Relaxed structures: F-43m CuCl(110) on F-43m BP(110)

3 cells of CuCl(110) on 4 of BP(110), with [1-1-2] along [1-10]; the film is strained by −1.9% and −1.9% in the plane and +2.5% along its normal. The learned potential PET-MAD placed the film on the substrate, for up to three pairs of terminations. DFT then relaxed up to 6 Å on each side of the interface, with the rest of the substrate held and the rest of the film rigid, and the same atoms of each slab alone.

The interface (56 B, 36 Cl, 36 Cu and 56 P atoms), relaxed in r2SCAN+rVV10:
184
Lattice="6.4021 0 0 0 9.0539 0 0 0 57.6" pbc="T T F"
P 0.001 1.087 6.558
P 3.201 1.087 6.558
P 0.001 5.614 6.558
P 3.201 5.614 6.558
B 1.602 2.029 7.029
B 4.803 2.029 7.029
B 1.602 6.556 7.029
B 4.803 6.556 7.029
B 0 0.004 8.277
B 3.201 0.004 8.277
P 1.601 3.427 8.299
P 4.802 3.427 8.299
B 0 4.531 8.277
B 3.201 4.531 8.277
P 1.601 7.954 8.299
P 4.802 7.954 8.299
P 0.001 1.128 9.897
P 3.202 1.128 9.897
B 1.602 2.262 9.91
B 4.803 2.262 9.91
P 0.001 5.655 9.897
P 3.202 5.655 9.897
B 1.602 6.789 9.91
B 4.803 6.789 9.91
B 0 0 11.503
B 3.201 0 11.503
P 1.601 3.395 11.503
P 4.802 3.395 11.503
B 0 4.527 11.503
B 3.201 4.527 11.503
P 1.601 7.922 11.503
P 4.802 7.922 11.503
P 0 1.132 13.104
P 3.201 1.132 13.104
B 1.601 2.264 13.104
B 4.802 2.264 13.104
P 0 5.659 13.104
P 3.201 5.659 13.104
B 1.601 6.79 13.104
B 4.802 6.79 13.104
B 0 0 14.704
B 3.201 0 14.704
P 1.601 3.395 14.704
P 4.802 3.395 14.704
B 0 4.527 14.704
B 3.201 4.527 14.704
P 1.601 7.922 14.704
P 4.802 7.922 14.704
P 0 1.132 16.305
P 3.201 1.132 16.305
B 1.601 2.264 16.305
B 4.802 2.264 16.305
P 0 5.659 16.305
P 3.201 5.659 16.305
B 1.601 6.79 16.305
B 4.802 6.79 16.305
B 0 0 17.905
B 3.201 0 17.905
P 1.601 3.395 17.905
P 4.802 3.395 17.905
B 0 4.527 17.905
B 3.201 4.527 17.905
P 1.601 7.922 17.905
P 4.802 7.922 17.905
P 0 1.132 19.506
P 3.201 1.132 19.506
B 1.601 2.264 19.506
B 4.802 2.264 19.506
P 0 5.659 19.506
P 3.201 5.659 19.506
B 1.601 6.79 19.506
B 4.802 6.79 19.506
B 0 0 21.106
B 3.201 0 21.106
P 1.601 3.395 21.106
P 4.802 3.395 21.106
B 0 4.527 21.106
B 3.201 4.527 21.106
P 1.601 7.922 21.106
P 4.802 7.922 21.106
P 0.001 1.127 22.713
P 3.204 1.131 22.708
B 1.599 2.259 22.702
B 4.806 2.262 22.71
P 0 5.659 22.715
P 3.201 5.665 22.701
B 1.598 6.797 22.709
B 4.805 6.793 22.708
B 0 0.006 24.326
P 1.59 3.387 24.301
P 4.807 3.396 24.314
B 0.001 4.523 24.316
B 3.199 4.506 24.277
P 1.602 7.924 24.321
P 4.813 7.92 24.316
B 3.209 9.049 24.309
P 6.38 1.138 25.946
P 3.201 1.183 25.899
B 1.59 2.261 25.894
B 4.799 2.29 25.93
P 0.018 5.633 25.942
P 3.215 5.675 25.868
B 1.607 6.75 25.893
B 4.819 6.763 25.896
B 3.238 4.335 27.188
B 3.151 8.902 27.23
B 0.055 4.479 27.533
P 1.573 7.883 27.493
P 4.737 7.852 27.54
B 6.356 8.961 27.475
P 1.659 3.343 27.56
P 4.821 3.399 27.626
Cu 2.135 1.909 29.142
Cl 0.001 0.697 29.179
Cl 0.198 5.378 29.22
Cu 2.805 8.201 29.298
Cu 4.605 6.576 29.36
Cu 4.641 2.302 29.487
Cl 3.294 0.816 30.676
Cl 3.695 5.625 31.204
Cl 5.865 2.75 31.506
Cl 0.93 8.094 31.837
Cu 5.865 0.756 32.549
Cu 1.922 6.099 32.458
Cu 1.898 0.49 33.313
Cu 4.377 6.191 33.344
Cl 2.72 2.596 33.413
Cu 0.502 2.829 33.568
Cl 0.209 5.314 33.67
Cl 4.348 8.511 33.651
Cu 5.622 0.191 35.437
Cl 5.681 2.498 35.442
Cu 3.487 3.209 35.437
Cl 3.547 5.516 35.442
Cu 1.353 6.227 35.437
Cl 1.413 8.534 35.442
Cu 2.421 0.191 37.368
Cl 2.48 2.498 37.373
Cu 0.286 3.209 37.368
Cl 0.346 5.516 37.373
Cu 4.554 6.227 37.368
Cl 4.614 8.534 37.373
Cu 5.622 0.191 39.3
Cl 5.681 2.498 39.304
Cu 3.487 3.209 39.3
Cl 3.547 5.516 39.304
Cu 1.353 6.227 39.3
Cl 1.413 8.534 39.304
Cu 2.421 0.191 41.231
Cl 2.48 2.498 41.235
Cu 0.286 3.209 41.231
Cl 0.346 5.516 41.235
Cu 4.554 6.227 41.231
Cl 4.614 8.534 41.235
Cu 5.622 0.191 43.162
Cl 5.681 2.498 43.166
Cu 3.487 3.209 43.162
Cl 3.547 5.516 43.166
Cu 1.353 6.227 43.162
Cl 1.413 8.534 43.166
Cu 2.421 0.191 45.093
Cl 2.48 2.498 45.097
Cu 0.286 3.209 45.093
Cl 0.346 5.516 45.097
Cu 4.554 6.227 45.093
Cl 4.614 8.534 45.097
Cl 5.502 2.368 46.829
Cl 3.368 5.386 46.829
Cl 1.234 8.404 46.829
Cu 5.545 0.137 47.397
Cu 3.412 3.155 47.397
Cu 1.277 6.173 47.397
Cl 2.055 2.178 48.871
Cl 6.323 5.196 48.871
Cl 4.189 8.214 48.871
Cu 6.035 2.723 48.989
Cu 3.901 5.741 48.989
Cu 1.767 8.759 48.989
Cu 5.805 0.305 49.97
Cu 3.671 3.323 49.97
Cu 1.537 6.341 49.97
Cl 5.377 2.265 51.063
Cl 3.243 5.283 51.063
Cl 1.109 8.301 51.063

The strained slab of F-43m CuCl(110) alone (36 Cl and 36 Cu atoms), relaxed in r2SCAN+rVV10:
72
Lattice="6.4021 0 0 0 9.0539 0 0 0 35.84" pbc="T T F"
Cl 2.189 2.272 7.116
Cl 0.052 5.289 7.115
Cl 4.321 8.307 7.115
Cu 2.607 0.305 8.217
Cu 0.473 3.323 8.214
Cu 4.739 6.341 8.214
Cu 2.802 2.712 9.204
Cu 0.667 5.731 9.202
Cu 4.936 8.747 9.203
Cl 5.26 2.182 9.3
Cl 3.124 5.199 9.301
Cl 0.991 8.217 9.3
Cu 2.361 0.106 10.798
Cu 0.231 3.126 10.794
Cu 4.498 6.144 10.794
Cl 2.341 2.36 11.366
Cl 0.207 5.379 11.365
Cl 4.475 8.397 11.365
Cu 5.667 0.183 13.091
Cl 5.727 2.49 13.095
Cu 3.533 3.201 13.091
Cl 3.593 5.508 13.095
Cu 1.399 6.219 13.091
Cl 1.458 8.526 13.095
Cu 2.466 0.183 15.023
Cl 2.526 2.49 15.027
Cu 0.332 3.201 15.023
Cl 0.392 5.508 15.027
Cu 4.6 6.219 15.023
Cl 4.66 8.526 15.027
Cu 5.667 0.183 16.954
Cl 5.727 2.49 16.958
Cu 3.533 3.201 16.954
Cl 3.593 5.508 16.958
Cu 1.399 6.219 16.954
Cl 1.458 8.526 16.958
Cu 2.466 0.183 18.885
Cl 2.526 2.49 18.889
Cu 0.332 3.201 18.885
Cl 0.392 5.508 18.889
Cu 4.6 6.219 18.885
Cl 4.66 8.526 18.889
Cu 5.667 0.183 20.816
Cl 5.727 2.49 20.82
Cu 3.533 3.201 20.816
Cl 3.593 5.508 20.82
Cu 1.399 6.219 20.816
Cl 1.458 8.526 20.82
Cu 2.466 0.183 22.747
Cu 0.332 3.201 22.747
Cu 4.6 6.219 22.747
Cl 2.526 2.49 22.751
Cl 0.392 5.508 22.751
Cl 4.66 8.526 22.751
Cl 5.548 2.36 24.483
Cl 3.414 5.378 24.483
Cl 1.28 8.396 24.483
Cu 5.591 0.129 25.051
Cu 3.457 3.147 25.051
Cu 1.323 6.165 25.051
Cl 2.101 2.17 26.525
Cl 6.369 5.188 26.525
Cl 4.235 8.206 26.525
Cu 6.081 2.715 26.643
Cu 3.947 5.733 26.643
Cu 1.813 8.751 26.643
Cu 5.851 0.297 27.624
Cu 3.717 3.315 27.624
Cu 1.583 6.333 27.624
Cl 5.423 2.257 28.716
Cl 3.289 5.275 28.716
Cl 1.155 8.293 28.716
